Relaxed structures from a DFT study of Nb on C's site in C (Fd-3m)

They can include metastable forms and reference structures, such as a clean host or a free molecule. Learned potentials proposed many of the starting structures, and made any amorphous part.

A periodic cell (C255Nb, charge +1), relaxed in r2SCAN:
256
Lattice="-7.1201 7.1201 7.1201 7.1201 -7.1201 7.1201 7.1201 7.1201 -7.1201" pbc="T T T"
C 6.227 6.224 -6.222
C 7.115 5.341 -5.339
C 5.34 7.117 -5.334
C 6.228 4.449 -4.448
C 4.452 6.23 -4.446
C 3.566 3.561 -3.557
C 7.116 3.56 -3.56
C 5.341 5.34 -3.558
C 3.568 7.127 -3.559
C 2.682 2.674 -2.665
C 6.228 2.67 -2.669
C 4.454 4.451 -2.668
C 8.005 4.452 -2.673
C 2.687 6.246 -2.67
C 6.23 6.231 -2.669
C 4.452 8.014 -2.672
C 3.566 1.783 -1.778
C 7.116 1.779 -1.78
C 1.81 3.573 -1.766
C 5.342 3.561 -1.779
C 8.895 3.561 -1.779
C 3.569 5.346 -1.779
C 7.119 5.341 -1.778
C 1.785 7.127 -1.784
C 5.341 7.122 -1.781
C 3.558 8.903 -1.787
C 10.625 1.729 -1.726
C 2.679 0.894 -0.886
C 6.228 0.892 -0.891
C 9.753 0.862 -0.853
C 4.454 2.671 -0.888
C 8.005 2.667 -0.888
C 6.23 4.449 -0.89
C 2.686 4.457 -0.882
C 0.899 6.242 -0.885
C 4.453 6.231 -0.893
C 2.665 8.014 -0.9
C 0.948 2.672 -0.836
C 0.003 -0.004 0.007
C 3.563 0.007 -0.005
C 7.115 0.001 0.002
C 10.674 -0.022 0.024
C 1.81 1.782 0.028
C 5.341 1.782 0
C 8.884 1.775 0.015
C 0.021 3.565 0.024
C 3.569 3.561 0.006
C 7.119 3.561 0.001
C 1.786 5.344 0.004
C 5.34 5.338 -0.001
C -0.002 7.124 0.002
C 3.557 7.119 -0.009
C 1.751 8.902 -0.031
C 2.615 9.792 0.831
C 2.664 -0.878 0.881
C 6.227 -0.883 0.885
C 9.784 -0.9 0.903
C 0.895 0.892 0.898
C 4.452 0.894 0.89
C 8.001 0.889 0.898
C 11.568 0.882 0.901
C -0.883 2.671 0.901
C 2.687 2.669 0.906
C 6.23 2.67 0.891
C 9.787 2.667 0.894
C 4.453 4.447 0.891
C 0.899 4.454 0.903
C 8.008 4.451 0.891
C -0.89 6.238 0.898
C 2.671 6.23 0.89
C 6.222 6.227 0.887
C 0.881 8.012 0.885
C 4.439 8.01 0.869
C 0.876 11.575 0.881
C 3.497 8.91 1.693
C 3.554 -1.756 1.759
C 7.123 -1.774 1.776
C 10.683 -1.786 1.788
C 1.778 0.004 1.781
C 5.34 0.006 1.777
C 8.898 0.001 1.784
C 0.002 1.778 1.786
C 3.568 1.781 1.788
C 7.116 1.781 1.783
C 10.679 1.779 1.784
C -1.781 3.56 1.784
C 1.785 3.556 1.788
C 5.341 3.559 1.782
C 8.898 3.561 1.781
C -0.002 5.341 1.784
C 3.557 5.33 1.779
C 7.116 5.342 1.783
C -1.782 7.123 1.783
C 1.773 7.116 1.776
C 5.329 7.12 1.781
C -0.007 8.898 1.777
C -1.782 10.671 1.788
C 1.755 10.685 1.759
C 2.633 -2.634 2.642
C 6.232 -2.655 2.667
C 9.799 -2.666 2.674
C 0.881 -0.882 2.669
C 4.447 -0.879 2.663
C 8.015 -0.883 2.672
C -0.892 0.891 2.673
C 2.67 0.891 2.672
C 6.228 0.893 2.671
C 9.79 0.892 2.672
C -2.671 2.67 2.671
C 0.889 2.667 2.674
C 4.452 2.668 2.674
C 8.008 2.67 2.67
C -0.893 4.449 2.672
C 2.665 4.439 2.674
C 6.229 4.446 2.671
C 0.881 6.224 2.672
C 4.439 6.209 2.671
C -0.894 8.011 2.671
C 2.654 8.007 2.667
C -2.669 9.787 2.674
C 0.878 9.792 2.663
C 3.505 -3.506 3.509
C 7.207 -3.499 3.57
C 1.764 -1.765 3.555
C 5.347 -1.765 3.552
C 8.93 -1.752 3.563
C -0.004 0.003 3.561
C 3.559 0.003 3.56
C 7.122 0.006 3.559
C -1.782 1.78 3.56
C 1.779 1.777 3.563
C 5.339 1.78 3.561
C 8.899 1.782 3.558
C -0.009 3.551 3.561
C 3.558 3.553 3.563
C 7.117 3.559 3.559
C -1.783 5.34 3.558
C 1.751 5.309 3.563
C 5.336 5.328 3.563
C 3.497 7.032 3.57
C -3.56 7.122 3.559
C -0.007 7.117 3.559
C -1.781 8.9 3.561
C 1.764 8.892 3.552
C 4.462 -2.643 4.438
C 2.667 -0.887 4.447
C 8.009 0.894 4.447
C -0.895 2.667 4.448
C 6.225 2.668 4.447
C 9.788 2.671 4.445
C 0.873 4.432 4.45
C 8.008 4.447 4.447
C -2.673 4.451 4.445
C -0.895 6.23 4.447
C -2.669 8.014 4.447
C 2.642 9.777 4.438
C 8.068 -2.617 4.453
C 6.237 -0.879 4.452
C 0.888 0.889 4.451
C 4.449 0.891 4.451
C 2.667 2.665 4.452
C 4.444 4.437 4.455
C 2.615 6.171 4.453
C 6.229 6.209 4.46
C 0.878 8.002 4.452
C 6.535 -4.281 4.619
C 4.28 7.704 4.619
C 3.558 -1.776 5.341
C 7.141 -1.756 5.345
C 1.778 0 5.342
C 5.34 0.003 5.34
C -0.003 1.778 5.339
C 3.558 1.777 5.341
C 7.112 1.781 5.332
C 1.773 3.55 5.341
C -1.784 3.561 5.333
C 5.336 3.553 5.342
C 8.893 3.561 5.33
C -3.562 5.346 5.33
C -0.009 5.334 5.336
C 7.12 5.33 5.342
C -5.331 7.119 5.342
C -1.782 7.127 5.332
C 1.755 7.098 5.345
C 7.207 -5.33 5.402
C 5.39 -3.506 5.394
C 3.546 5.308 5.354
C 5.329 7.032 5.402
C 6.232 -6.234 6.245
C 2.671 -2.672 6.228
C 0.888 -0.889 6.231
C 4.452 -0.887 6.232
C -0.891 0.89 6.227
C 2.669 0.889 6.23
C 6.227 0.891 6.229
C -2.676 2.674 6.218
C 0.888 2.666 6.227
C 4.447 2.665 6.232
C 7.993 2.669 6.213
C 2.662 4.433 6.238
C 6.225 4.439 6.234
C -4.458 4.457 6.213
C -0.895 4.454 6.22
C -2.67 6.246 6.213
C 0.876 6.22 6.235
C 4.462 -4.463 6.258
C 6.257 -2.634 6.267
C 4.447 6.171 6.284
C 5.347 -5.349 7.136
C 3.558 -3.559 7.124
C 1.778 -1.779 7.121
C 5.344 -1.765 7.135
C -0.004 0.003 7.123
C 3.558 0 7.122
C -1.784 1.783 7.109
C 1.781 1.779 7.119
C 5.337 1.777 7.121
C 3.558 3.55 7.126
C -3.574 3.573 7.089
C 0 3.562 7.111
C 7.111 3.556 7.115
C -5.345 5.344 7.114
C 1.775 5.333 7.124
C 5.337 5.309 7.148
C -1.784 5.368 7.089
C 4.452 -2.668 8.014
C 2.668 -0.889 8.011
C 0.892 0.897 8.007
C 4.449 0.889 8.011
C -0.891 2.679 7.989
C 2.672 2.666 8.011
C 6.225 2.667 8.01
C 0.889 4.448 8.01
C 4.45 4.432 8.026
C -2.673 4.503 7.951
C -1.791 3.621 8.813
C 3.558 -1.779 8.901
C 1.777 0.003 8.903
C -0.001 1.789 8.901
C 3.56 1.778 8.902
C 1.789 3.562 8.899
C -2.84 2.839 9.484
C 2.669 -2.671 9.79
C 0.892 -0.893 9.797
C 4.449 -0.889 9.79
C -0.859 0.858 9.758
C 2.672 0.89 9.791
C 0.91 2.679 9.791
C 3.558 -3.559 10.677
C 1.781 -1.782 10.679
C -0.001 0 10.69
C 1.791 1.783 10.683
Nb -2.082 2.081 10.981
C 2.672 -0.889 11.567
C 0.91 0.89 11.58
C 0.889 -0.89 13.348

A periodic cell (C255Nb, net moment 1 μB), relaxed in r2SCAN:
256
Lattice="-7.1201 7.1201 7.1201 7.1201 -7.1201 7.1201 7.1201 7.1201 -7.1201" pbc="T T T"
C 6.226 6.226 -6.22
C 7.114 5.342 -5.338
C 5.338 7.118 -5.333
C 6.227 4.448 -4.448
C 4.449 6.228 -4.446
C 3.561 3.559 -3.558
C 5.339 5.338 -3.559
C 3.563 7.124 -3.558
C 2.675 2.672 -2.666
C 4.45 4.448 -2.671
C 8.006 4.45 -2.673
C 2.678 6.239 -2.67
C 6.229 6.228 -2.673
C 4.45 8.011 -2.673
C 3.561 1.781 -1.779
C 7.116 1.779 -1.779
C 1.797 3.568 -1.768
C 5.34 3.553 -1.786
C 8.897 3.558 -1.779
C 3.563 5.342 -1.781
C 7.12 5.334 -1.787
C 1.781 7.125 -1.781
C 5.34 7.118 -1.786
C 3.557 8.901 -1.786
C 10.627 1.754 -1.716
C 2.674 0.894 -0.886
C 6.227 0.891 -0.89
C 4.451 2.669 -0.89
C 8.004 2.666 -0.886
C 6.229 4.436 -0.904
C 2.679 4.455 -0.884
C 0.894 6.24 -0.884
C 4.452 6.226 -0.898
C 2.665 8.013 -0.898
C 9.745 0.887 -0.839
C 0.933 2.673 -0.839
C -0.001 0 0.01
C 3.559 0.006 -0.003
C 7.113 0 0.005
C 10.668 -0.011 0.026
C 1.802 1.785 0.027
C 5.339 1.78 0.001
C 8.875 1.775 0.027
C 0.01 3.571 0.026
C 3.565 3.56 0.005
C 7.118 3.554 -0.003
C 1.783 5.345 0.005
C 5.343 5.316 -0.025
C -0.002 7.126 0.005
C 3.559 7.12 -0.009
C 1.755 8.905 -0.025
C 6.231 6.186 0.841
C 2.625 9.793 0.841
C 2.664 -0.88 0.885
C 6.225 -0.885 0.887
C 9.782 -0.897 0.904
C 0.893 0.893 0.9
C 4.45 0.892 0.891
C 7.995 0.89 0.905
C 11.565 0.886 0.903
C -0.887 2.674 0.903
C 2.683 2.67 0.905
C 6.228 2.668 0.891
C 9.785 2.667 0.9
C 4.453 4.445 0.887
C 8.014 4.44 0.885
C 0.895 4.457 0.904
C -0.891 6.244 0.905
C 2.672 6.234 0.892
C 0.884 8.014 0.887
C 4.45 8.011 0.866
C 0.879 11.575 0.885
C 5.365 7.068 1.717
C 3.507 8.926 1.717
C 3.551 -1.762 1.769
C 7.116 -1.779 1.781
C 10.678 -1.786 1.788
C 1.777 0.005 1.783
C 5.338 0.003 1.78
C 8.893 -0.001 1.788
C 0 1.781 1.787
C 3.566 1.782 1.787
C 7.112 1.778 1.787
C 10.677 1.779 1.787
C -1.78 3.562 1.787
C 1.785 3.561 1.788
C 5.34 3.557 1.78
C 8.901 3.555 1.783
C 0 5.346 1.788
C 3.561 5.339 1.781
C 7.127 5.322 1.769
C -1.78 7.127 1.787
C 1.777 7.122 1.781
C -0.004 8.901 1.78
C -1.783 10.673 1.787
C 1.761 10.688 1.769
C 6.222 -2.661 2.671
C 9.792 -2.67 2.675
C 2.633 -2.635 2.667
C 0.88 -0.881 2.671
C 4.446 -0.884 2.667
C 8.009 -0.887 2.675
C -0.893 0.891 2.674
C 2.671 0.892 2.672
C 6.226 0.891 2.673
C 9.787 0.89 2.674
C -2.67 2.669 2.674
C 0.89 2.67 2.674
C 4.452 2.669 2.673
C 8.007 2.668 2.672
C 2.669 4.447 2.675
C 6.231 4.444 2.667
C -0.891 4.452 2.674
C -2.67 6.232 2.672
C 0.886 6.23 2.675
C 4.456 6.221 2.671
C -0.892 8.013 2.673
C 2.659 8.017 2.671
C -2.67 9.787 2.673
C 0.883 9.793 2.667
C 3.52 -3.521 3.538
C 7.158 -3.521 3.584
C 1.762 -1.763 3.556
C 5.339 -1.774 3.561
C 8.916 -1.763 3.565
C -0.005 0.004 3.559
C 3.56 0.002 3.559
C 7.118 0.002 3.562
C -1.781 1.78 3.561
C 1.781 1.78 3.561
C 5.339 1.78 3.561
C 8.897 1.78 3.561
C -3.558 3.556 3.559
C -0.005 3.556 3.562
C 3.56 3.558 3.562
C 7.118 3.558 3.559
C -1.781 5.342 3.561
C 1.762 5.323 3.565
C 5.339 5.334 3.561
C -3.559 7.121 3.559
C -0.003 7.121 3.562
C 3.52 7.081 3.584
C -1.781 8.9 3.561
C 1.773 8.9 3.561
C -0.003 10.679 3.559
C 2.669 -0.887 4.447
C 0.89 0.89 4.447
C 4.452 0.891 4.448
C 8.007 0.892 4.449
C -0.893 2.669 4.448
C 2.671 2.668 4.449
C 6.226 2.669 4.448
C 9.787 2.67 4.447
C 0.88 4.441 4.45
C 8.009 4.447 4.447
C -2.671 4.452 4.447
C -0.893 6.232 4.449
C -2.67 8.013 4.448
C -0.892 9.787 4.448
C 4.456 -2.661 4.451
C 8.044 -2.635 4.454
C 6.231 -0.884 4.454
C 4.446 4.444 4.454
C 2.633 6.195 4.454
C 6.222 6.221 4.451
C 0.883 8.008 4.454
C 2.659 9.783 4.451
C 6.423 -4.256 4.667
C 4.255 7.816 4.667
C 3.561 -1.778 5.341
C 1.785 -0.001 5.333
C 5.34 0.003 5.341
C 0 1.779 5.334
C 3.566 1.778 5.334
C 7.112 1.782 5.334
C -1.782 3.562 5.334
C 1.777 3.555 5.339
C 5.338 3.557 5.341
C 8.893 3.561 5.333
C -3.562 5.346 5.333
C -0.006 5.338 5.339
C 7.116 5.339 5.341
C -5.34 7.122 5.341
C -1.783 7.127 5.334
C 7.171 -5.314 5.404
C 5.365 -3.508 5.404
C 7.127 -1.762 5.352
C 3.551 5.322 5.352
C 1.761 7.112 5.352
C 5.313 7.068 5.404
C 2.672 -2.674 6.229
C 0.895 -0.897 6.217
C 4.453 -0.885 6.234
C -0.887 0.886 6.218
C 2.683 0.89 6.216
C 6.228 0.892 6.23
C -2.675 2.674 6.218
C 0.893 2.667 6.222
C 4.45 2.668 6.23
C 7.995 2.67 6.216
C 2.664 4.44 6.236
C 6.225 4.445 6.234
C -4.458 4.457 6.217
C -0.894 4.454 6.222
C -2.671 6.244 6.216
C 0.879 6.225 6.236
C 6.228 -6.229 6.255
C 4.45 -4.451 6.255
C 6.231 -2.626 6.281
C 4.446 6.186 6.281
C 5.339 -5.34 7.138
C 3.559 -3.56 7.13
C 1.783 -1.785 7.116
C 5.343 -1.756 7.147
C 0.01 -0.011 7.095
C 3.565 0 7.117
C -1.781 1.78 7.103
C 1.802 1.775 7.095
C 5.339 1.78 7.121
C -3.572 3.571 7.095
C -0.001 3.56 7.112
C 3.559 3.554 7.125
C 7.113 3.56 7.117
C -5.346 5.345 7.116
C 1.774 5.335 7.126
C 5.334 5.316 7.147
C -1.786 5.364 7.095
C 4.452 -2.666 8.02
C 2.679 -0.895 8.005
C 0.933 0.887 7.961
C 4.451 0.891 8.011
C -0.892 2.669 7.986
C 2.674 2.666 8.007
C 6.227 2.669 8.011
C 0.885 4.446 8.012
C 4.449 4.436 8.025
C -2.674 4.494 7.961
C 0.051 1.754 8.837
C -1.807 3.612 8.837
C 3.563 -1.782 8.903
C 1.797 -0.008 8.889
C 3.561 1.779 8.9
C 1.78 3.558 8.901
C -0.697 0.696 9.575
C -2.865 2.864 9.575
C 2.678 -2.679 9.792
C 0.924 -0.926 9.787
C 2.675 0.888 9.787
C 0.898 2.663 9.791
C 1.796 -1.797 10.676
C 0.038 -0.039 10.658
Nb -1.781 1.78 10.681
C 1.785 1.78 10.681
C 2.672 -0.89 11.567
C 0.898 0.897 11.571
C 0.885 -0.886 13.349

A periodic cell (C255Nb, charge -1, net moment 2 μB), relaxed in r2SCAN:
256
Lattice="-7.1201 7.1201 7.1201 7.1201 -7.1201 7.1201 7.1201 7.1201 -7.1201" pbc="T T T"
C 6.225 6.228 -6.225
C 7.112 5.345 -5.34
C 5.337 7.12 -5.337
C 6.227 4.45 -4.449
C 4.45 6.23 -4.447
C 3.562 3.56 -3.558
C 7.116 3.56 -3.561
C 5.339 5.34 -3.56
C 3.565 7.126 -3.558
C 2.676 2.673 -2.667
C 4.451 4.45 -2.67
C 8.004 4.452 -2.673
C 2.682 6.243 -2.67
C 6.228 6.23 -2.672
C 4.452 8.013 -2.671
C 3.562 1.781 -1.78
C 7.116 1.778 -1.779
C 1.8 3.571 -1.769
C 5.341 3.554 -1.786
C 8.897 3.558 -1.782
C 3.566 5.345 -1.78
C 7.119 5.335 -1.786
C 1.784 7.127 -1.78
C 5.341 7.12 -1.782
C 3.559 8.902 -1.782
C 10.628 1.749 -1.729
C 2.674 0.894 -0.887
C 6.227 0.891 -0.89
C 4.451 2.669 -0.89
C 8.004 2.666 -0.887
C 6.228 4.437 -0.903
C 2.68 4.456 -0.884
C 0.895 6.241 -0.884
C 4.453 6.228 -0.895
C 2.667 8.014 -0.895
C 9.744 0.889 -0.845
C 0.933 2.671 -0.845
C -0.003 0.002 0.003
C 3.559 0.007 -0.004
C 7.112 0 0.005
C 10.668 -0.011 0.021
C 1.802 1.786 0.024
C 5.339 1.78 0
C 8.875 1.774 0.024
C 0.01 3.571 0.021
C 3.566 3.56 0.005
C 7.119 3.553 -0.004
C 1.784 5.345 0.006
C 5.345 5.316 -0.023
C -0.001 7.127 0.005
C 3.561 7.122 -0.002
C 1.755 8.906 -0.023
C 6.23 6.185 0.846
C 2.624 9.791 0.846
C 2.663 -0.879 0.885
C 6.225 -0.885 0.888
C 9.783 -0.896 0.902
C 0.891 0.894 0.895
C 4.45 0.892 0.891
C 7.995 0.891 0.904
C 11.566 0.887 0.897
C -0.888 2.673 0.897
C 2.682 2.669 0.904
C 6.228 2.668 0.891
C 9.787 2.666 0.895
C 4.453 4.445 0.888
C 8.015 4.439 0.885
C 0.895 4.456 0.902
C -0.892 6.243 0.904
C 2.673 6.234 0.894
C 0.884 8.014 0.888
C 4.453 8.014 0.881
C 0.878 11.576 0.885
C 5.37 7.069 1.73
C 3.508 8.931 1.73
C 3.548 -1.759 1.77
C 7.117 -1.778 1.783
C 10.679 -1.785 1.787
C 1.774 0.007 1.781
C 5.337 0.003 1.78
C 8.894 0 1.787
C -0.001 1.781 1.783
C 3.565 1.782 1.787
C 7.113 1.778 1.787
C 10.679 1.778 1.783
C -1.78 3.56 1.783
C 1.784 3.56 1.787
C 5.34 3.557 1.78
C 8.904 3.553 1.78
C -0.001 5.345 1.787
C 3.561 5.338 1.783
C 7.13 5.319 1.77
C -1.779 7.126 1.787
C 1.777 7.122 1.783
C -0.004 8.902 1.78
C -1.783 10.674 1.787
C 1.758 10.691 1.77
C 6.225 -2.661 2.675
C 9.794 -2.668 2.674
C 2.624 -2.626 2.669
C 0.875 -0.877 2.671
C 4.446 -0.883 2.667
C 8.011 -0.885 2.674
C -0.894 0.893 2.672
C 2.669 0.892 2.671
C 6.226 0.891 2.673
C 9.789 0.891 2.673
C -2.668 2.667 2.672
C 0.889 2.669 2.673
C 4.452 2.668 2.673
C 8.009 2.668 2.671
C -0.892 4.45 2.673
C 2.667 4.445 2.674
C 6.232 4.443 2.667
C -2.669 6.23 2.671
C 0.884 6.228 2.674
C 4.453 6.221 2.675
C -0.893 8.013 2.673
C 2.66 8.014 2.675
C -2.67 9.787 2.673
C 0.882 9.793 2.667
C 3.508 -3.509 3.529
C 7.17 -3.509 3.592
C 1.755 -1.757 3.555
C 5.339 -1.774 3.56
C 8.922 -1.757 3.566
C -0.008 0.006 3.559
C 3.559 0.003 3.559
C 7.119 0.003 3.562
C -1.781 1.78 3.56
C 1.779 1.78 3.56
C 5.339 1.78 3.56
C 8.899 1.78 3.56
C -3.555 3.554 3.559
C -0.008 3.554 3.562
C 3.559 3.557 3.562
C 7.119 3.557 3.559
C -1.781 5.34 3.56
C 1.755 5.316 3.566
C 5.339 5.334 3.56
C -3.558 7.12 3.559
C -0.004 7.12 3.562
C 3.508 7.069 3.592
C -1.781 8.9 3.56
C 1.773 8.9 3.56
Nb 5.339 8.899 3.561
C 4.453 -2.661 4.446
C 2.667 -0.885 4.447
C 0.889 0.891 4.448
C 4.452 0.891 4.448
C 8.009 0.892 4.45
C -0.894 2.667 4.449
C 2.669 2.668 4.45
C 6.226 2.668 4.448
C 9.789 2.669 4.448
C -2.67 4.45 4.448
C 0.875 4.436 4.45
C 8.011 4.445 4.447
C -4.446 6.228 4.447
C -0.893 6.23 4.45
C 6.225 6.221 4.446
C -2.67 8.013 4.448
C -0.893 9.787 4.448
C 2.66 9.786 4.446
C 8.053 -2.626 4.452
C 6.232 -0.883 4.453
C 4.446 4.443 4.453
C 2.624 6.185 4.452
C 0.882 8.007 4.453
C 6.434 -4.245 4.656
C 4.243 7.805 4.656
C 3.561 -1.778 5.338
C 1.784 0 5.334
C 5.341 0.003 5.341
C -0.001 1.778 5.338
C 3.565 1.778 5.334
C 7.113 1.782 5.334
C -1.783 3.56 5.338
C 1.774 3.553 5.34
C 5.337 3.557 5.341
C 8.894 3.56 5.334
C -3.561 5.345 5.334
C -0.008 5.335 5.34
C 7.117 5.338 5.338
C -5.339 7.122 5.338
C -1.783 7.126 5.334
C 7.17 -5.309 5.391
C 5.37 -3.509 5.391
C 7.13 -1.759 5.351
C 3.548 5.319 5.351
C 1.758 7.109 5.351
C 5.308 7.069 5.391
C 6.225 -6.226 6.24
C 4.453 -4.455 6.24
C 2.673 -2.674 6.227
C 0.895 -0.896 6.219
C 4.453 -0.885 6.233
C -0.888 0.887 6.224
C 2.682 0.89 6.217
C 6.228 0.892 6.23
C -2.674 2.673 6.224
C 0.891 2.666 6.226
C 4.45 2.668 6.23
C 7.996 2.669 6.217
C 2.663 4.439 6.236
C 6.225 4.445 6.233
C -4.457 4.456 6.219
C -0.895 4.452 6.226
C -2.671 6.243 6.217
C 0.878 6.224 6.236
C 6.23 -2.626 6.275
C 4.448 6.185 6.275
C 5.339 -5.34 7.127
C 3.561 -3.562 7.123
C 1.784 -1.785 7.115
C 5.345 -1.757 7.144
C 0.01 -0.011 7.1
C 3.566 0 7.116
C -1.781 1.78 7.114
C 1.802 1.774 7.097
C 5.339 1.78 7.12
C -3.572 3.571 7.1
C -0.003 3.558 7.118
C 3.559 3.553 7.125
C 7.112 3.56 7.116
C -5.347 5.345 7.115
C 1.774 5.335 7.126
C 5.333 5.316 7.144
C -1.787 5.363 7.097
C 4.453 -2.668 8.015
C 2.68 -0.896 8.005
C 0.933 0.889 7.966
C 4.451 0.891 8.011
C -0.895 2.666 8.001
C 2.674 2.666 8.008
C 6.227 2.669 8.011
C 0.885 4.446 8.014
C 4.45 4.436 8.024
C -2.672 4.494 7.966
C 0.05 1.749 8.85
C -1.812 3.611 8.85
C 3.566 -1.785 8.901
C 1.8 -0.011 8.89
C 3.562 1.778 8.9
C 1.781 3.558 8.903
C -0.686 0.685 9.585
C -2.876 2.875 9.586
C 2.682 -2.684 9.791
C 0.933 -0.935 9.789
C 2.676 0.887 9.787
C 0.898 2.666 9.795
C 0.05 -0.051 10.649
C 1.802 -1.804 10.675
C 1.785 1.78 10.681
C 0.898 0.894 11.566
C 0.885 -0.886 13.347
